Relaxed structures from a DFT study of these cases:
- a 2-atom Ta cluster on bare α-Al2O3(0001)
- a single Ta adatom on bare α-Al2O3(0001)
- a 3-atom Ta cluster on bare α-Al2O3(0001)
- a 4-atom Ta cluster on bare α-Al2O3(0001)
- a 5-atom Ta cluster on bare α-Al2O3(0001)
- a 6-atom Ta cluster on bare α-Al2O3(0001)

They can include metastable forms and reference structures, such as a clean host or a free molecule. Learned potentials proposed many of the starting structures, and made any amorphous part.

A slab (Al56O84Ta5, net moment 1 μB), relaxed in r2SCAN+rVV10 with the first 35 atoms held:
145
Lattice="12.5758 0 0 -6.2879 10.891 0 0 0 25.3" pbc="T T F"
Al 0.001 0 2
Al 8.085 1.556 2
Al 3.594 3.112 2
Al -0.897 4.668 2
Al 7.187 6.224 2
Al 2.696 7.78 2
Al -1.796 9.336 2
O 11.002 0.59 2.137
O 1.299 1.069 2.137
O 3.871 1.453 2.137
O 6.511 2.146 2.137
O 9.383 2.625 2.137
O -0.621 3.009 2.137
O 2.019 3.702 2.137
O 4.892 4.181 2.137
O 7.464 4.565 2.137
O -2.472 5.258 2.137
O 0.401 5.737 2.137
O 2.972 6.121 2.137
O 5.612 6.814 2.137
O -4.091 7.293 2.137
O -1.519 7.677 2.137
O 1.121 8.369 2.137
O 3.994 8.848 2.137
O 6.565 9.233 2.137
O -3.37 9.925 2.137
O -0.498 10.404 2.137
O 2.074 10.789 2.137
Al 5.39 1.038 3.002
Al 0.899 2.593 3.002
Al 8.984 4.149 3.002
Al 4.492 5.705 3.002
Al 0.001 7.261 3.002
Al -4.49 8.817 3.002
Al 3.594 10.373 3.002
Al 2.694 0.52 3.281
Al 10.78 2.075 3.286
Al 6.288 3.629 3.284
Al 1.797 5.188 3.286
Al -2.693 6.74 3.28
Al 5.391 8.298 3.283
Al 0.9 9.855 3.281
O 4.277 0.069 4.267
O 6.795 0.56 4.28
O 9.595 0.938 4.285
O -0.216 1.618 4.288
O 2.294 2.12 4.283
O 5.105 2.491 4.282
O 7.875 3.176 4.279
O 10.389 3.673 4.289
O 0.614 4.045 4.287
O 3.374 4.727 4.288
O 5.894 5.224 4.282
O 8.697 5.594 4.281
O -1.114 6.282 4.286
O 1.401 6.781 4.287
O 4.202 7.158 4.283
O 6.967 7.844 4.279
O -3.093 8.336 4.265
O -0.282 8.709 4.267
O 2.484 9.4 4.28
O 4.992 9.898 4.281
O -4.781 10.273 4.281
Al -1.795 9.336 5.115
Al 8.082 1.562 5.176
Al 3.595 3.107 5.179
Al -0.888 4.667 5.186
Al 7.185 6.223 5.17
Al 2.694 7.783 5.176
Al 6.284 10.887 5.18
Al 5.396 1.044 5.609
Al 0.893 2.599 5.583
Al 8.983 4.142 5.577
Al 4.488 5.702 5.587
Al 0.008 7.258 5.61
Al -4.502 8.815 5.6
Al 3.602 10.379 5.579
O 8.3 7.175 6.438
O -1.525 7.889 6.445
O -3.183 9.819 6.429
O -0.68 10.283 6.436
O 8.379 0.106 6.475
O 11.177 0.478 6.49
O 1.121 0.979 6.488
O 3.862 1.668 6.452
O 6.705 2.036 6.46
O 9.204 2.542 6.492
O -0.604 3.22 6.495
O 2.173 3.571 6.52
O 4.703 4.082 6.48
O 7.492 4.762 6.501
O -2.298 5.148 6.491
O 0.198 5.637 6.491
O 2.979 6.33 6.477
O 5.785 6.696 6.468
O 1.303 8.274 6.463
O 3.808 8.771 6.495
O 6.572 9.46 6.471
Al 2.702 0.514 7.392
Al -2.704 6.743 7.374
Al 0.898 9.867 7.415
Al 10.787 2.08 7.485
Al 6.281 3.61 7.484
Al 1.792 5.198 7.489
Al 5.402 8.3 7.472
Al -1.807 9.338 7.64
Al 8.061 1.544 7.764
Al 3.614 3.088 7.775
Al -0.896 4.718 7.791
Al 7.191 6.238 7.753
Al 2.674 7.781 7.761
Al -6.252 10.875 7.777
O 4.118 0.003 8.535
O -2.983 8.217 8.534
O 6.915 0.423 8.594
O 9.599 1.138 8.62
O -0.377 1.521 8.624
O 5.13 2.664 8.603
O 7.676 3.064 8.641
O -2.014 3.583 8.631
O 3.199 4.625 8.627
O 6.072 5.119 8.62
O 8.73 5.827 8.637
O 1.564 6.673 8.604
O 4.208 7.367 8.617
O 6.793 7.762 8.57
O -0.291 8.897 8.602
O 2.271 9.314 8.637
O 5.188 9.785 8.642
O -4.689 10.445 8.629
O 2.492 1.968 8.68
Al 0.912 2.611 8.718
Al 8.97 4.144 8.704
O 0.613 4.275 8.657
O -1.314 6.286 8.681
Al 3.601 10.367 8.715
Al 4.493 5.706 8.758
Al 5.441 1.094 9.231
Al -4.583 8.801 9.211
Al 0.085 7.2 9.271
Ta -2.339 7.748 10.501
Ta -0.547 9.488 10.626
Ta -2.818 10.621 10.61
Ta -4.274 8.782 11.977
Ta -2.041 9.305 12.777

A slab (Al56O84Ta5, net moment 1 μB), relaxed in PBEsol with the first 35 atoms held:
145
Lattice="12.5758 0 0 -6.2879 10.891 0 0 0 25.3" pbc="T T F"
Al 0.001 0 2
Al 8.085 1.556 2
Al 3.594 3.112 2
Al -0.897 4.668 2
Al 7.187 6.224 2
Al 2.696 7.78 2
Al -1.796 9.336 2
O 11.002 0.59 2.137
O 1.299 1.069 2.137
O 3.871 1.453 2.137
O 6.511 2.146 2.137
O 9.383 2.625 2.137
O -0.621 3.009 2.137
O 2.019 3.702 2.137
O 4.892 4.181 2.137
O 7.464 4.565 2.137
O -2.472 5.258 2.137
O 0.401 5.737 2.137
O 2.972 6.121 2.137
O 5.612 6.814 2.137
O -4.091 7.293 2.137
O -1.519 7.677 2.137
O 1.121 8.369 2.137
O 3.994 8.848 2.137
O 6.565 9.233 2.137
O -3.37 9.925 2.137
O -0.498 10.404 2.137
O 2.074 10.789 2.137
Al 5.39 1.038 3.002
Al 0.899 2.593 3.002
Al 8.984 4.149 3.002
Al 4.492 5.705 3.002
Al 0.001 7.261 3.002
Al -4.49 8.817 3.002
Al 3.594 10.373 3.002
Al 2.695 0.52 3.291
Al 10.776 2.079 3.285
Al 6.293 3.635 3.298
Al 1.799 5.19 3.295
Al -2.699 6.739 3.296
Al 5.391 8.293 3.296
Al 0.903 9.851 3.298
O 4.284 0.06 4.305
O 6.784 0.555 4.298
O 9.593 0.925 4.277
O -0.212 1.622 4.264
O 2.314 2.117 4.298
O 5.096 2.49 4.302
O 7.853 3.167 4.287
O 10.379 3.677 4.27
O 0.628 4.057 4.278
O 3.375 4.739 4.295
O 5.885 5.227 4.289
O 8.693 5.599 4.286
O -1.106 6.309 4.283
O 1.41 6.796 4.305
O 4.207 7.154 4.297
O 6.967 7.836 4.305
O -3.096 8.326 4.291
O -0.282 8.738 4.318
O 2.477 9.395 4.303
O 4.989 9.882 4.272
O -4.768 10.26 4.279
Al 6.286 10.88 5.114
Al 8.089 1.547 5.182
Al 3.597 3.142 5.211
Al -0.903 4.69 5.156
Al 7.187 6.206 5.212
Al 2.711 7.777 5.214
Al -1.82 9.313 5.192
Al 5.399 1.048 5.557
Al 0.915 2.615 5.596
Al 8.966 4.173 5.629
Al 4.502 5.702 5.596
Al 0.018 7.279 5.616
Al -4.504 8.778 5.634
Al 3.572 10.352 5.621
O 11.182 0.481 6.423
O 1.103 0.963 6.433
O 9.181 2.504 6.423
O -0.619 3.251 6.384
O 8.379 0.127 6.505
O 3.884 1.635 6.529
O 6.646 2.016 6.532
O 2.216 3.558 6.514
O 4.698 4.097 6.524
O 7.447 4.777 6.477
O -2.276 5.155 6.469
O 0.237 5.658 6.495
O 3.016 6.317 6.547
O 5.778 6.694 6.523
O 8.301 7.162 6.507
O -1.49 7.907 6.51
O 1.316 8.281 6.534
O 3.837 8.748 6.506
O 6.543 9.455 6.478
O -3.181 9.803 6.46
O -0.696 10.423 6.645
Al 10.78 2.115 7.215
Al 2.67 0.49 7.339
Al 1.788 5.17 7.529
Al -2.716 6.683 7.548
Al 5.429 8.283 7.477
Al 6.312 3.636 7.553
Al 0.971 9.876 7.584
Al 12.537 0.049 7.659
Al -0.897 4.651 7.745
Al 8.122 1.582 7.803
Al 3.544 3.079 7.846
Al 7.239 6.188 7.836
Al 2.731 7.828 7.829
Al -1.82 9.301 7.82
Al 5.411 0.978 8.367
O -0.457 1.643 8.48
O 10.498 3.498 8.515
O -4.77 10.434 8.512
O 5.091 2.645 8.634
O 7.74 3.115 8.605
O 0.616 4.214 8.603
Al 4.474 5.704 8.615
O -2.924 8.186 8.645
O 7.019 0.465 8.69
O 9.707 1.11 8.652
O 2.349 1.897 8.732
O 3.168 4.607 8.698
O 6.062 5.111 8.677
O 8.733 5.718 8.7
O -1.286 6.157 8.656
O 1.606 6.68 8.672
Al 0.009 7.251 8.748
O 4.264 7.402 8.683
O 6.818 7.776 8.662
O -0.268 8.93 8.681
O 2.372 9.352 8.7
O 5.207 9.87 8.741
O -2.284 10.867 8.708
Al 0.814 2.649 9.329
Al -4.428 8.719 9.279
Al 8.985 4.095 9.394
Al 3.56 10.37 9.457
Ta 10.796 2.082 10.149
Ta 2.048 0.315 10.348
Ta 6.025 9.854 10.658
Ta 0.322 1.482 11.796
Ta 10.708 0.201 12.032

A slab (Al56O84Ta5, net moment 1 μB), relaxed in rev-vdW-DF2 with the first 35 atoms held:
145
Lattice="12.5758 0 0 -6.2879 10.891 0 0 0 25.3" pbc="T T F"
Al 0.001 0 2
Al 8.085 1.556 2
Al 3.594 3.112 2
Al -0.897 4.668 2
Al 7.187 6.224 2
Al 2.696 7.78 2
Al -1.796 9.336 2
O 11.002 0.59 2.137
O 1.299 1.069 2.137
O 3.871 1.453 2.137
O 6.511 2.146 2.137
O 9.383 2.625 2.137
O -0.621 3.009 2.137
O 2.019 3.702 2.137
O 4.892 4.181 2.137
O 7.464 4.565 2.137
O -2.472 5.258 2.137
O 0.401 5.737 2.137
O 2.972 6.121 2.137
O 5.612 6.814 2.137
O -4.091 7.293 2.137
O -1.519 7.677 2.137
O 1.121 8.369 2.137
O 3.994 8.848 2.137
O 6.565 9.233 2.137
O -3.37 9.925 2.137
O -0.498 10.404 2.137
O 2.074 10.789 2.137
Al 5.39 1.038 3.002
Al 0.899 2.593 3.002
Al 8.984 4.149 3.002
Al 4.492 5.705 3.002
Al 0.001 7.261 3.002
Al -4.49 8.817 3.002
Al 3.594 10.373 3.002
Al 2.698 0.519 3.3
Al 10.775 2.079 3.291
Al 6.291 3.633 3.307
Al 1.799 5.189 3.302
Al -2.697 6.742 3.304
Al 5.39 8.293 3.303
Al 0.901 9.852 3.306
O 4.279 0.063 4.313
O 6.786 0.553 4.306
O 9.592 0.927 4.289
O -0.215 1.62 4.277
O 2.311 2.117 4.307
O 5.1 2.489 4.313
O 7.857 3.173 4.292
O 10.38 3.676 4.281
O 0.626 4.056 4.289
O 3.375 4.735 4.308
O 5.886 5.226 4.301
O 8.694 5.603 4.296
O -1.109 6.302 4.292
O 1.409 6.789 4.311
O 4.206 7.155 4.306
O 6.967 7.84 4.312
O -3.09 8.332 4.304
O -0.279 8.727 4.317
O 2.478 9.394 4.314
O 4.99 9.882 4.283
O -4.77 10.264 4.292
Al 6.285 10.881 5.128
Al 8.08 1.554 5.185
Al 3.601 3.131 5.216
Al -0.903 4.687 5.169
Al 7.185 6.212 5.217
Al 2.706 7.771 5.22
Al -1.8 9.324 5.205
Al 5.4 1.039 5.614
Al 0.915 2.616 5.61
Al 8.967 4.175 5.639
Al 4.499 5.697 5.624
Al 0.012 7.272 5.631
Al -4.496 8.785 5.645
Al 3.569 10.352 5.634
O 11.178 0.479 6.449
O 9.187 2.506 6.441
O -0.62 3.247 6.41
O 8.372 0.126 6.527
O 1.101 0.967 6.46
O 3.868 1.645 6.544
O 6.669 2.031 6.529
O 2.21 3.566 6.535
O 4.701 4.081 6.542
O 7.447 4.778 6.495
O -2.28 5.155 6.491
O 0.234 5.65 6.51
O 5.783 6.698 6.532
O 8.301 7.17 6.523
O -1.5 7.889 6.527
O 1.314 8.276 6.541
O 3.838 8.748 6.529
O 6.546 9.454 6.501
O -3.181 9.813 6.489
O 3.003 6.32 6.556
O -0.69 10.351 6.596
Al 10.78 2.114 7.24
Al 2.672 0.499 7.36
Al 6.311 3.635 7.547
Al 1.784 5.175 7.539
Al 5.425 8.279 7.49
Al -2.714 6.694 7.559
Al 0.945 9.871 7.565
Al 12.54 0.044 7.686
Al 8.11 1.587 7.801
Al -0.9 4.655 7.767
Al 7.231 6.195 7.847
Al 2.721 7.822 7.839
Al -1.812 9.307 7.821
Al 3.542 3.081 7.853
O -0.454 1.639 8.52
O -4.761 10.434 8.549
O 7.726 3.108 8.638
O 10.49 3.505 8.552
O 0.612 4.217 8.631
O 7.016 0.463 8.722
O 9.692 1.11 8.68
O 5.08 2.671 8.698
O 3.169 4.609 8.727
O 6.06 5.114 8.702
O 8.725 5.73 8.72
O -1.287 6.16 8.689
O 1.596 6.683 8.701
O 4.252 7.399 8.717
O 6.811 7.777 8.686
O -2.922 8.199 8.666
O -0.272 8.931 8.71
O 2.354 9.35 8.706
Al 5.407 1.007 8.753
O 2.351 1.904 8.77
Al 4.474 5.704 8.781
Al 0.002 7.254 8.847
O 5.201 9.874 8.777
O -2.266 10.858 8.766
Al -4.431 8.713 9.305
Al 0.816 2.658 9.361
Al 8.969 4.11 9.414
Al 3.541 10.363 9.463
Ta 10.78 2.086 10.191
Ta 2.024 0.308 10.416
Ta 6.001 9.873 10.719
Ta 0.301 1.494 11.874
Ta 10.641 0.212 12.087

A slab (Al56O84Ta5, net moment 1 μB), relaxed in PBEsol with the first 35 atoms held:
145
Lattice="12.5758 0 0 -6.2879 10.891 0 0 0 25.3" pbc="T T F"
Al 0.001 0 2
Al 8.085 1.556 2
Al 3.594 3.112 2
Al -0.897 4.668 2
Al 7.187 6.224 2
Al 2.696 7.78 2
Al -1.796 9.336 2
O 11.002 0.59 2.137
O 1.299 1.069 2.137
O 3.871 1.453 2.137
O 6.511 2.146 2.137
O 9.383 2.625 2.137
O -0.621 3.009 2.137
O 2.019 3.702 2.137
O 4.892 4.181 2.137
O 7.464 4.565 2.137
O -2.472 5.258 2.137
O 0.401 5.737 2.137
O 2.972 6.121 2.137
O 5.612 6.814 2.137
O -4.091 7.293 2.137
O -1.519 7.677 2.137
O 1.121 8.369 2.137
O 3.994 8.848 2.137
O 6.565 9.233 2.137
O -3.37 9.925 2.137
O -0.498 10.404 2.137
O 2.074 10.789 2.137
Al 5.39 1.038 3.002
Al 0.899 2.593 3.002
Al 8.984 4.149 3.002
Al 4.492 5.705 3.002
Al 0.001 7.261 3.002
Al -4.49 8.817 3.002
Al 3.594 10.373 3.002
Al 2.695 0.519 3.293
Al 10.78 2.075 3.298
Al 6.288 3.629 3.295
Al 1.797 5.188 3.298
Al -2.692 6.741 3.292
Al 5.391 8.298 3.295
Al 0.899 9.856 3.293
O 4.277 0.071 4.274
O 6.795 0.558 4.288
O 9.597 0.941 4.296
O -0.218 1.618 4.3
O 2.293 2.119 4.293
O 5.108 2.492 4.288
O 7.875 3.179 4.287
O 10.392 3.671 4.301
O 0.616 4.043 4.296
O 3.372 4.726 4.301
O 5.894 5.223 4.294
O 8.699 5.594 4.289
O -1.116 6.282 4.295
O 1.4 6.779 4.295
O 4.203 7.159 4.294
O 6.964 7.846 4.287
O -3.095 8.335 4.272
O -0.28 8.707 4.274
O 2.484 9.403 4.289
O 4.99 9.896 4.29
O -4.781 10.275 4.291
Al -1.795 9.336 5.129
Al 8.08 1.564 5.192
Al 3.599 3.104 5.194
Al -0.884 4.668 5.204
Al 7.186 6.226 5.184
Al 2.69 7.784 5.191
Al 6.281 10.883 5.198
Al 5.398 1.041 5.624
Al 0.893 2.596 5.583
Al 8.984 4.143 5.58
Al 4.487 5.702 5.601
Al 0.006 7.26 5.626
Al -4.5 8.816 5.615
Al 3.599 10.38 5.587
O -3.182 9.823 6.442
O 8.381 0.106 6.498
O 11.17 0.473 6.513
O 1.121 0.984 6.514
O 3.864 1.671 6.463
O 6.706 2.037 6.475
O 9.205 2.554 6.519
O -0.591 3.213 6.523
O 4.702 4.083 6.502
O 7.501 4.756 6.53
O -2.301 5.144 6.514
O 0.196 5.638 6.506
O 2.977 6.329 6.499
O 5.783 6.696 6.49
O 8.298 7.174 6.45
O -1.529 7.89 6.459
O 1.302 8.274 6.479
O 3.808 8.779 6.52
O 6.575 9.461 6.491
O -0.678 10.278 6.45
O 2.158 3.563 6.557
Al 2.709 0.516 7.415
Al -2.704 6.746 7.4
Al 0.892 9.867 7.446
Al 10.788 2.079 7.521
Al 6.28 3.605 7.516
Al 1.788 5.205 7.522
Al 5.403 8.301 7.501
Al -1.808 9.337 7.669
Al 8.055 1.543 7.797
Al 3.618 3.084 7.808
Al -0.894 4.728 7.828
Al 7.193 6.241 7.783
Al 2.668 7.784 7.79
Al -6.248 10.871 7.813
O 4.117 0.007 8.555
O 6.914 0.419 8.626
O 9.598 1.147 8.649
Al 0.915 2.617 8.608
O 5.131 2.666 8.642
Al 8.968 4.141 8.616
O 6.079 5.114 8.649
O 1.562 6.676 8.641
O 4.207 7.377 8.647
O 6.787 7.76 8.61
O -2.988 8.212 8.553
O -0.297 8.902 8.642
O -0.381 1.518 8.65
O 2.498 1.956 8.702
O 7.664 3.06 8.675
O -2.006 3.58 8.658
O 0.616 4.291 8.692
O 3.191 4.623 8.658
Al 4.493 5.708 8.743
O 8.736 5.836 8.661
O -1.319 6.293 8.716
O 2.259 9.314 8.664
O 5.197 9.776 8.678
Al 3.603 10.367 8.655
O -4.679 10.45 8.671
Al 5.439 1.091 9.283
Al 0.085 7.201 9.336
Al -4.582 8.798 9.254
Ta -2.351 7.75 10.521
Ta -2.857 10.611 10.613
Ta -0.57 9.496 10.653
Ta -4.293 8.753 11.994
Ta -2.098 9.333 12.781

A slab (Al56O84Ta5, net moment 1 μB), relaxed in rev-vdW-DF2 with the first 35 atoms held:
145
Lattice="12.5758 0 0 -6.2879 10.891 0 0 0 25.3" pbc="T T F"
Al 0.001 0 2
Al 8.085 1.556 2
Al 3.594 3.112 2
Al -0.897 4.668 2
Al 7.187 6.224 2
Al 2.696 7.78 2
Al -1.796 9.336 2
O 11.002 0.59 2.137
O 1.299 1.069 2.137
O 3.871 1.453 2.137
O 6.511 2.146 2.137
O 9.383 2.625 2.137
O -0.621 3.009 2.137
O 2.019 3.702 2.137
O 4.892 4.181 2.137
O 7.464 4.565 2.137
O -2.472 5.258 2.137
O 0.401 5.737 2.137
O 2.972 6.121 2.137
O 5.612 6.814 2.137
O -4.091 7.293 2.137
O -1.519 7.677 2.137
O 1.121 8.369 2.137
O 3.994 8.848 2.137
O 6.565 9.233 2.137
O -3.37 9.925 2.137
O -0.498 10.404 2.137
O 2.074 10.789 2.137
Al 5.39 1.038 3.002
Al 0.899 2.593 3.002
Al 8.984 4.149 3.002
Al 4.492 5.705 3.002
Al 0.001 7.261 3.002
Al -4.49 8.817 3.002
Al 3.594 10.373 3.002
Al 2.694 0.52 3.3
Al 10.78 2.075 3.305
Al 6.288 3.629 3.303
Al 1.797 5.188 3.306
Al -2.693 6.74 3.3
Al 5.39 8.298 3.303
Al 0.901 9.855 3.3
O 4.275 0.07 4.287
O 6.795 0.557 4.299
O 9.597 0.939 4.303
O -0.218 1.62 4.307
O 2.295 2.118 4.303
O 5.106 2.492 4.301
O 7.873 3.177 4.298
O 10.39 3.671 4.308
O 0.616 4.046 4.306
O 3.372 4.729 4.308
O 5.894 5.222 4.301
O 8.699 5.596 4.3
O -1.116 6.283 4.306
O 1.401 6.78 4.307
O 4.204 7.159 4.302
O 6.965 7.844 4.299
O -3.093 8.334 4.285
O -0.28 8.709 4.286
O 2.482 9.402 4.299
O 4.993 9.896 4.301
O -4.779 10.274 4.3
Al -1.794 9.336 5.141
Al 8.083 1.561 5.2
Al 3.595 3.109 5.204
Al -0.889 4.667 5.21
Al 7.184 6.221 5.194
Al 2.695 7.784 5.201
Al 6.284 10.888 5.204
Al 5.396 1.044 5.638
Al 0.893 2.599 5.616
Al 8.982 4.141 5.611
Al 4.488 5.702 5.619
Al 0.009 7.258 5.64
Al -4.502 8.813 5.628
Al 3.601 10.379 5.612
O 8.377 0.104 6.513
O 11.178 0.481 6.528
O 1.123 0.978 6.526
O 3.86 1.667 6.49
O 6.705 2.04 6.497
O 9.207 2.539 6.53
O -0.606 3.219 6.534
O 4.706 4.081 6.517
O 7.487 4.762 6.539
O -2.298 5.15 6.528
O 0.201 5.636 6.529
O 2.975 6.329 6.514
O 5.785 6.7 6.505
O 8.303 7.173 6.477
O -1.525 7.887 6.484
O 1.3 8.278 6.504
O 3.811 8.769 6.533
O 6.571 9.457 6.51
O -3.185 9.82 6.469
O -0.678 10.282 6.476
O 2.175 3.575 6.559
Al 2.703 0.515 7.436
Al -2.702 6.741 7.42
Al 10.787 2.08 7.528
Al 6.281 3.611 7.527
Al 1.793 5.199 7.532
Al 5.401 8.299 7.515
Al 0.897 9.87 7.465
Al -1.806 9.337 7.692
Al 8.062 1.545 7.809
Al 3.615 3.088 7.823
Al -0.896 4.718 7.837
Al 7.191 6.237 7.799
Al 2.673 7.782 7.807
Al -6.253 10.876 7.822
O 4.115 0.003 8.596
O 6.79 7.761 8.631
O -2.982 8.211 8.594
O 6.919 0.424 8.652
O 9.599 1.144 8.684
O -0.382 1.519 8.688
O 2.495 1.966 8.746
O 5.13 2.668 8.664
O 7.672 3.061 8.706
O -2.008 3.58 8.696
O 0.613 4.281 8.722
O 3.195 4.622 8.691
O 6.078 5.117 8.684
O 8.73 5.831 8.703
O -1.317 6.282 8.741
O 1.565 6.672 8.662
O 4.207 7.372 8.681
O -0.297 8.9 8.678
O 2.267 9.311 8.701
O 5.193 9.783 8.707
O -4.689 10.453 8.691
Al 0.911 2.611 8.812
Al 8.971 4.143 8.802
Al 4.493 5.706 8.844
Al 3.601 10.368 8.806
Al 5.442 1.094 9.31
Al -4.581 8.803 9.274
Al 0.085 7.191 9.357
Ta -2.361 7.731 10.578
Ta -0.571 9.484 10.705
Ta -2.861 10.626 10.674
Ta -4.331 8.755 12.036
Ta -2.121 9.322 12.85

A slab (Al56O84Ta6, net moment 2 μB), relaxed in r2SCAN+rVV10 with the first 35 atoms held:
146
Lattice="12.5758 0 0 -6.2879 10.891 0 0 0 25.3" pbc="T T F"
Al 0.001 0 2
Al 8.085 1.556 2
Al 3.594 3.112 2
Al -0.897 4.668 2
Al 7.187 6.224 2
Al 2.696 7.78 2
Al -1.796 9.336 2
O 11.002 0.59 2.137
O 1.299 1.069 2.137
O 3.871 1.453 2.137
O 6.511 2.146 2.137
O 9.383 2.625 2.137
O -0.621 3.009 2.137
O 2.019 3.702 2.137
O 4.892 4.181 2.137
O 7.464 4.565 2.137
O -2.472 5.258 2.137
O 0.401 5.737 2.137
O 2.972 6.121 2.137
O 5.612 6.814 2.137
O -4.091 7.293 2.137
O -1.519 7.677 2.137
O 1.121 8.369 2.137
O 3.994 8.848 2.137
O 6.565 9.233 2.137
O -3.37 9.925 2.137
O -0.498 10.404 2.137
O 2.074 10.789 2.137
Al 5.39 1.038 3.002
Al 0.899 2.593 3.002
Al 8.984 4.149 3.002
Al 4.492 5.705 3.002
Al 0.001 7.261 3.002
Al -4.49 8.817 3.002
Al 3.594 10.373 3.002
Al 2.702 0.52 3.275
Al 10.775 2.074 3.276
Al 6.285 3.631 3.287
Al 1.802 5.189 3.285
Al -2.694 6.747 3.287
Al 5.389 8.292 3.282
Al 0.897 9.853 3.29
O 4.28 0.062 4.276
O 6.79 0.552 4.287
O 9.58 0.943 4.295
O -0.22 1.627 4.255
O 2.3 2.123 4.27
O 5.111 2.494 4.272
O 7.877 3.172 4.281
O 10.384 3.684 4.288
O 0.62 4.049 4.279
O 3.386 4.735 4.276
O 5.909 5.229 4.297
O 8.698 5.596 4.291
O -1.131 6.274 4.306
O 1.396 6.783 4.293
O 4.206 7.153 4.285
O 6.971 7.84 4.281
O -3.088 8.336 4.28
O -0.289 8.704 4.287
O 2.472 9.399 4.297
O 4.981 9.89 4.255
O -4.775 10.267 4.254
Al 6.28 10.883 5.065
Al 8.06 1.55 5.196
Al 3.607 3.123 5.162
Al -0.875 4.661 5.18
Al 7.193 6.234 5.206
Al 2.697 7.771 5.194
Al -1.792 9.336 5.176
Al 8.967 4.154 5.523
Al 5.407 1.036 5.618
Al 0.92 2.619 5.594
Al 4.499 5.703 5.6
Al -0.005 7.27 5.61
Al -4.492 8.793 5.607
Al 3.558 10.359 5.615
O 11.18 0.499 6.398
O 1.116 0.954 6.399
O 3.864 1.679 6.418
O -0.622 3.228 6.432
O 6.554 9.456 6.425
O -3.2 9.824 6.437
O 8.366 0.139 6.523
O 6.705 2.038 6.462
O 9.211 2.578 6.513
O 2.219 3.588 6.467
O 4.717 4.084 6.481
O 7.523 4.742 6.536
O 0.191 5.633 6.484
O 2.985 6.324 6.493
O 5.802 6.703 6.491
O 8.297 7.183 6.465
O -1.525 7.879 6.498
O 1.287 8.271 6.51
O 3.813 8.743 6.471
O -0.705 10.303 6.494
O -2.385 5.064 6.625
Al 2.712 0.533 7.256
Al 10.795 2.07 7.315
Al -0.001 0.009 7.546
Al 6.272 3.601 7.529
Al 1.807 5.168 7.494
Al -2.72 6.792 7.548
Al 5.41 8.294 7.462
Al 0.872 9.89 7.546
Al 3.595 3.092 7.75
Al 8.028 1.535 7.823
Al -0.851 4.644 7.807
Al 7.193 6.283 7.825
Al 2.7 7.822 7.78
Al -1.827 9.362 7.774
Al 9.008 4.184 8.244
O -0.379 1.554 8.508
O 5.126 9.844 8.539
O 4.01 0.045 8.589
O 2.387 1.939 8.568
O 5.096 2.635 8.596
O 7.721 3.1 8.606
O 0.664 4.196 8.589
O 3.201 4.611 8.64
O 6.055 5.134 8.628
O 8.71 5.826 8.646
O -1.282 6.183 8.643
O 1.579 6.681 8.631
O 4.231 7.383 8.634
O 6.832 7.845 8.627
O -2.955 8.275 8.625
O -4.814 10.445 8.626
O 6.875 0.477 8.684
O 9.649 1.141 8.674
O -2.001 3.475 8.679
O -0.309 8.936 8.656
O 2.313 9.351 8.654
Al 4.479 5.711 8.797
Al 0 7.276 8.79
Al 5.33 1.054 9.298
Al 0.897 2.648 9.337
Al 3.558 10.366 9.262
Al -4.437 8.753 9.387
Ta 2.521 0.587 10.249
Ta 6.112 10.572 10.288
Ta 11.033 1.839 10.359
Ta 0.773 1.908 11.967
Ta -4.772 10.228 12.309
Ta 11.63 0.141 12.658
